Relaxed structures: I4/mmm TiAl3(101) on P-4m2 HgCdTe2(001) [zincblende (100)]

7 cells of TiAl3(101) on 6 of HgCdTe2(001), with [10-1] along [010]; the film is strained by +3.5% and −1.5% in the plane and −0.7% along its normal. The learned potential PET-MAD placed the film on the substrate, for up to three pairs of terminations. DFT then relaxed up to 6 Å on each side of the interface, with the rest of the substrate held and the rest of the film rigid, and the same atoms of each slab alone.

The strained slab of I4/mmm TiAl3(101) alone (84 Al and 28 Ti atoms), relaxed in r2SCAN+rVV10:
112
Lattice="0 9.2178 0 -13.8267 -4.6089 0 0 0 25.92" pbc="T T F"
Al -11.941 -1.452 6.602
Al -7.991 -1.452 6.602
Al -9.966 3.157 6.602
Al -6.016 3.157 6.602
Al -2.065 3.157 6.602
Al -4.04 7.766 6.602
Al -0.09 7.766 6.602
Ti -9.97 0.382 7.315
Ti -6.019 0.382 7.315
Ti -2.069 0.382 7.315
Ti -11.945 4.99 7.315
Ti -7.995 4.991 7.315
Ti -4.044 4.991 7.315
Ti -0.093 4.991 7.315
Al -9.97 -2.277 8.187
Al -11.945 2.332 8.187
Al -7.995 2.332 8.187
Al -4.044 2.332 8.187
Al -0.094 2.332 8.187
Al -6.019 6.941 8.187
Al -2.069 6.941 8.187
Al -11.943 -0.308 9.084
Al -7.992 -0.308 9.084
Al -4.042 -0.308 9.084
Al -9.967 4.301 9.084
Al -6.017 4.301 9.084
Al -2.067 4.301 9.084
Al -0.091 8.909 9.084
Al -11.941 -3.022 9.932
Al -9.966 1.587 9.932
Al -6.015 1.587 9.932
Al -2.065 1.587 9.932
Al -7.991 6.196 9.932
Al -4.04 6.196 9.932
Al -0.09 6.196 9.932
Ti -9.968 -1.094 10.806
Ti -6.018 -1.094 10.806
Ti -11.944 3.514 10.806
Ti -7.993 3.515 10.806
Ti -4.043 3.514 10.806
Ti -0.092 3.515 10.806
Ti -2.067 8.123 10.806
Al -11.943 0.827 11.677
Al -7.993 0.828 11.677
Al -4.042 0.828 11.677
Al -0.092 0.827 11.677
Al -9.968 5.436 11.677
Al -6.018 5.436 11.677
Al -2.067 5.436 11.677
Al -11.943 -1.861 12.533
Al -7.993 -1.861 12.533
Al -9.968 2.748 12.533
Al -6.017 2.748 12.533
Al -2.067 2.748 12.533
Al -4.042 7.357 12.533
Al -0.092 7.357 12.533
Al -9.968 0.054 13.397
Al -6.018 0.054 13.397
Al -2.067 0.054 13.397
Al -11.943 4.663 13.397
Al -7.993 4.663 13.397
Al -4.042 4.663 13.397
Al -0.092 4.663 13.397
Ti -9.968 -2.626 14.263
Ti -11.943 1.983 14.263
Ti -7.992 1.983 14.263
Ti -4.042 1.983 14.263
Ti -0.091 1.983 14.263
Ti -6.017 6.591 14.263
Ti -2.067 6.591 14.263
Al -11.946 -0.69 15.118
Al -7.995 -0.69 15.118
Al -4.045 -0.69 15.118
Al -9.971 3.919 15.118
Al -6.02 3.919 15.118
Al -2.07 3.919 15.118
Al -0.095 8.528 15.118
Al -11.945 -3.398 15.972
Al -9.97 1.211 15.972
Al -6.019 1.211 15.972
Al -2.069 1.211 15.972
Al -7.995 5.82 15.972
Al -4.044 5.82 15.972
Al -0.094 5.82 15.972
Al -9.97 -1.48 16.791
Al -6.02 -1.48 16.791
Al -11.946 3.129 16.791
Al -7.995 3.129 16.791
Al -4.045 3.128 16.791
Al -0.094 3.128 16.791
Al -2.069 7.737 16.791
Ti -11.946 0.466 17.734
Ti -7.995 0.466 17.734
Ti -4.045 0.466 17.734
Ti -0.094 0.466 17.734
Ti -9.97 5.074 17.734
Ti -6.02 5.074 17.734
Ti -2.069 5.074 17.734
Al -11.946 -2.309 18.558
Al -7.996 -2.309 18.558
Al -9.971 2.3 18.558
Al -6.021 2.3 18.558
Al -2.07 2.3 18.558
Al -4.045 6.909 18.558
Al -0.095 6.909 18.558
Al -9.97 -0.684 19.291
Al -6.02 -0.684 19.291
Al -2.07 -0.684 19.291
Al -11.946 3.925 19.291
Al -7.995 3.925 19.291
Al -4.045 3.925 19.291
Al -0.094 3.925 19.291

The interface (84 Al, 24 Cd, 24 Hg, 48 Te and 28 Ti atoms), relaxed in r2SCAN+rVV10:
208
Lattice="0 9.2178 0 -13.8267 -4.6089 0 0 0 51.2" pbc="T T F"
Hg -9.217 0.001 6.509
Hg 0.001 0.001 6.509
Hg -4.608 4.61 6.509
Te -9.216 -2.633 6.616
Te -13.825 1.976 6.616
Te -4.607 1.976 6.616
Te -9.22 2.632 6.627
Te -0.002 2.632 6.627
Te -4.611 7.241 6.627
Cd -11.518 -2.312 8.317
Cd -11.524 2.296 8.32
Cd -6.909 2.296 8.317
Cd -2.306 2.296 8.32
Cd -6.915 6.905 8.32
Cd -2.3 6.905 8.317
Te -11.511 -0.008 9.952
Te -6.926 -0.008 9.951
Te -2.294 -0.008 9.952
Te -11.534 4.601 9.951
Te -6.902 4.601 9.952
Te -2.317 4.601 9.951
Hg -9.218 0 11.599
Hg -4.609 0 11.599
Hg 0 0 11.599
Hg -9.218 4.609 11.599
Hg -4.609 4.609 11.599
Hg 0 4.609 11.599
Te -9.218 -2.304 13.245
Te -9.218 2.304 13.245
Te -4.609 2.304 13.245
Te 0 2.304 13.245
Te -4.609 6.913 13.245
Te 0 6.913 13.245
Cd -11.522 -2.304 14.877
Cd -6.913 -2.305 14.877
Cd -11.522 2.304 14.877
Cd -6.913 2.304 14.877
Cd -2.304 2.304 14.877
Cd -2.304 6.913 14.877
Te -11.522 0 16.508
Te -6.913 0 16.508
Te -2.304 0 16.508
Te -11.522 4.609 16.508
Te -6.913 4.609 16.508
Te -2.304 4.609 16.508
Hg -9.218 0 18.154
Hg -4.609 0 18.154
Hg 0 0 18.154
Hg -9.218 4.609 18.154
Hg -4.609 4.609 18.154
Hg 0 4.609 18.154
Te -9.218 -2.304 19.8
Te -9.218 2.304 19.8
Te -4.609 2.304 19.8
Te 0 2.304 19.8
Te -4.609 6.913 19.8
Te 0 6.913 19.8
Cd -11.522 -2.304 21.432
Cd -6.913 -2.305 21.432
Cd -11.522 2.304 21.432
Cd -6.913 2.304 21.432
Cd -2.304 2.304 21.432
Cd -2.304 6.913 21.432
Te -11.522 0 23.064
Te -6.913 0 23.064
Te -2.304 0 23.064
Te -11.522 4.609 23.064
Te -6.913 4.609 23.064
Te -2.304 4.609 23.064
Hg -9.218 0 24.709
Hg -4.609 0 24.709
Hg 0 0 24.709
Hg -9.218 4.609 24.709
Hg -4.609 4.609 24.709
Hg 0 4.609 24.709
Te -13.825 2.284 26.31
Te -9.363 2.3 26.336
Te -4.743 2.289 26.34
Te -4.548 6.907 26.304
Te -9.173 -2.336 26.358
Te -0.035 2.258 26.366
Cd -11.543 -2.617 27.936
Cd -6.807 -2.182 27.949
Cd -2.408 1.99 27.888
Cd -2.273 6.743 27.946
Cd -7.116 2.393 27.975
Cd -11.633 2.076 28.055
Te -10.9 -0.313 29.458
Te -2.615 4.345 29.475
Te -6.591 0.131 29.574
Te -6.986 4.728 29.583
Te -2.146 -0.247 29.688
Te -11.551 4.359 29.779
Hg -13.78 1.492 30.201
Hg -9.318 -2.717 30.93
Hg -4.156 1.932 30.908
Al -7.632 -0.591 31.949
Al -1.696 3.762 31.94
Al -13.514 3.999 31.945
Al -5.73 4.107 31.939
Al -3.652 -0.929 31.984
Al -11.637 -0.829 31.953
Al -9.703 3.697 32.04
Al -1.68 0.942 32.847
Al -9.663 0.972 32.827
Al -3.664 5.582 32.81
Al -11.599 -3.649 32.923
Al -13.566 0.9 32.867
Al -5.642 0.841 32.968
Al -7.699 5.481 32.981
Ti -13.569 -1.82 33.632
Ti -9.586 -1.788 33.598
Ti -5.696 -1.828 33.636
Ti -3.762 2.82 33.574
Ti -11.646 2.818 33.727
Ti -7.63 2.798 33.651
Ti -1.649 7.433 33.672
Al -11.589 0.131 34.527
Al -3.65 0.137 34.545
Al -1.73 4.744 34.504
Al -13.573 -4.453 34.602
Al -7.68 0.142 34.56
Al -9.651 4.749 34.596
Al -5.644 4.755 34.569
Al -11.591 -2.511 35.421
Al -7.66 -2.508 35.425
Al -13.578 2.072 35.421
Al -9.619 2.068 35.391
Al -5.656 2.097 35.412
Al -1.726 2.088 35.391
Al -3.693 6.683 35.376
Al -13.578 -0.624 36.239
Al -5.662 -0.607 36.23
Al -7.643 4.003 36.244
Al -9.627 -0.623 36.263
Al -11.602 4.007 36.271
Al -3.688 3.986 36.253
Al -1.721 8.61 36.261
Ti -13.576 -3.285 37.144
Ti -11.593 1.316 37.112
Ti -7.648 1.32 37.117
Ti -3.693 1.312 37.132
Ti -9.621 5.924 37.149
Ti -5.662 5.929 37.121
Ti -1.728 5.923 37.108
Al -11.597 -1.362 37.992
Al -7.647 -1.362 37.992
Al -13.572 3.247 37.992
Al -9.622 3.247 37.992
Al -5.671 3.247 37.992
Al -1.721 3.247 37.992
Al -3.696 7.856 37.992
Al -13.572 0.553 38.856
Al -9.621 0.553 38.856
Al -5.671 0.553 38.856
Al -1.72 0.553 38.856
Al -11.597 5.162 38.856
Al -7.646 5.162 38.856
Al -3.696 5.162 38.856
Al -13.572 -2.142 39.72
Al -9.622 -2.142 39.72
Al -11.597 2.467 39.72
Al -7.647 2.467 39.72
Al -3.696 2.467 39.72
Al -5.671 7.076 39.72
Al -1.721 7.076 39.72
Ti -11.596 -0.199 40.568
Ti -7.646 -0.199 40.568
Ti -3.695 -0.199 40.568
Ti -13.572 4.409 40.568
Ti -9.621 4.409 40.568
Ti -5.671 4.41 40.568
Ti -1.72 4.41 40.568
Al -11.599 -2.877 41.443
Al -13.574 1.732 41.443
Al -9.624 1.732 41.443
Al -5.674 1.732 41.443
Al -1.723 1.732 41.443
Al -7.649 6.341 41.443
Al -3.698 6.341 41.443
Al -13.572 -0.979 42.258
Al -9.621 -0.979 42.258
Al -5.671 -0.979 42.258
Al -11.597 3.63 42.258
Al -7.646 3.63 42.258
Al -3.696 3.63 42.258
Al -1.72 8.239 42.258
Al -13.572 -3.613 43.203
Al -11.596 0.996 43.203
Al -7.646 0.996 43.203
Al -3.695 0.996 43.203
Al -9.621 5.605 43.203
Al -5.67 5.605 43.203
Al -1.72 5.605 43.203
Ti -11.598 -1.69 44.001
Ti -7.648 -1.69 44.001
Ti -13.573 2.918 44.001
Ti -9.623 2.918 44.001
Ti -5.673 2.918 44.001
Ti -1.722 2.919 44.001
Ti -3.697 7.527 44.001
Al -13.573 0.131 44.772
Al -9.623 0.132 44.772
Al -5.672 0.132 44.772
Al -1.722 0.132 44.772
Al -11.598 4.74 44.772
Al -7.648 4.74 44.772
Al -3.697 4.74 44.772

The strained slab of I4/mmm TiAl3(101) alone (84 Al and 28 Ti atoms), relaxed in r2SCAN+rVV10:
112
Lattice="0 9.2178 0 -13.8267 -4.6089 0 0 0 25.92" pbc="T T F"
Al -11.598 -0.657 6.617
Al -7.647 -0.657 6.617
Al -3.697 -0.657 6.617
Al -13.573 3.952 6.617
Al -9.622 3.952 6.617
Al -5.672 3.952 6.617
Al -1.721 3.952 6.617
Al -11.597 -3.656 7.32
Al -13.572 0.953 7.32
Al -9.622 0.952 7.32
Al -5.671 0.952 7.32
Al -1.721 0.953 7.32
Al -7.647 5.561 7.32
Al -3.696 5.561 7.32
Ti -13.572 -1.819 8.142
Ti -9.622 -1.819 8.142
Ti -5.671 -1.819 8.142
Ti -11.597 2.79 8.142
Ti -7.647 2.79 8.142
Ti -3.696 2.79 8.142
Ti -1.721 7.399 8.142
Al -13.573 -4.475 9.107
Al -11.597 0.134 9.107
Al -7.647 0.134 9.107
Al -3.696 0.134 9.107
Al -9.622 4.743 9.107
Al -5.672 4.743 9.107
Al -1.721 4.743 9.107
Al -11.596 -2.553 9.915
Al -13.572 2.056 9.915
Al -9.621 2.056 9.915
Al -5.671 2.056 9.915
Al -1.72 2.056 9.915
Al -7.646 6.665 9.915
Al -3.695 6.665 9.915
Al -13.572 -0.658 10.778
Al -9.621 -0.658 10.778
Al -5.671 -0.658 10.778
Al -11.596 3.951 10.778
Al -7.646 3.951 10.778
Al -3.695 3.951 10.778
Al -1.72 8.56 10.778
Ti -13.572 -3.333 11.647
Ti -11.597 1.276 11.647
Ti -7.647 1.276 11.647
Ti -3.696 1.276 11.647
Ti -9.622 5.885 11.647
Ti -5.671 5.885 11.647
Ti -1.721 5.885 11.647
Al -11.598 -1.408 12.511
Al -7.647 -1.408 12.511
Al -13.573 3.201 12.511
Al -9.623 3.201 12.511
Al -5.672 3.201 12.511
Al -1.722 3.201 12.511
Al -3.697 7.81 12.511
Al -13.573 0.506 13.375
Al -9.622 0.506 13.375
Al -5.672 0.506 13.375
Al -1.721 0.506 13.375
Al -11.598 5.115 13.375
Al -7.647 5.115 13.375
Al -3.697 5.115 13.375
Al -13.573 -2.188 14.239
Al -9.623 -2.188 14.239
Al -11.598 2.421 14.239
Al -7.647 2.421 14.239
Al -3.697 2.421 14.239
Al -5.672 7.03 14.239
Al -1.722 7.03 14.239
Ti -11.597 -0.246 15.087
Ti -7.647 -0.246 15.087
Ti -3.696 -0.246 15.087
Ti -13.572 4.363 15.087
Ti -9.622 4.363 15.087
Ti -5.672 4.363 15.087
Ti -1.721 4.363 15.087
Al -11.6 -2.923 15.962
Al -13.575 1.686 15.962
Al -9.625 1.686 15.962
Al -5.674 1.686 15.962
Al -1.724 1.686 15.962
Al -7.65 6.295 15.962
Al -3.699 6.295 15.962
Al -13.573 -1.025 16.777
Al -9.622 -1.025 16.777
Al -5.672 -1.025 16.777
Al -11.598 3.584 16.777
Al -7.647 3.584 16.777
Al -3.697 3.584 16.777
Al -1.721 8.193 16.777
Al -13.572 -3.659 17.722
Al -11.597 0.95 17.722
Al -7.647 0.95 17.722
Al -3.696 0.949 17.722
Al -9.622 5.558 17.722
Al -5.671 5.558 17.722
Al -1.721 5.558 17.722
Ti -11.599 -1.737 18.52
Ti -7.649 -1.737 18.52
Ti -13.574 2.872 18.52
Ti -9.624 2.872 18.52
Ti -5.673 2.872 18.52
Ti -1.723 2.872 18.52
Ti -3.698 7.481 18.52
Al -13.574 0.085 19.291
Al -9.624 0.085 19.291
Al -5.673 0.085 19.291
Al -1.723 0.085 19.291
Al -11.599 4.694 19.291
Al -7.649 4.694 19.291
Al -3.698 4.694 19.291
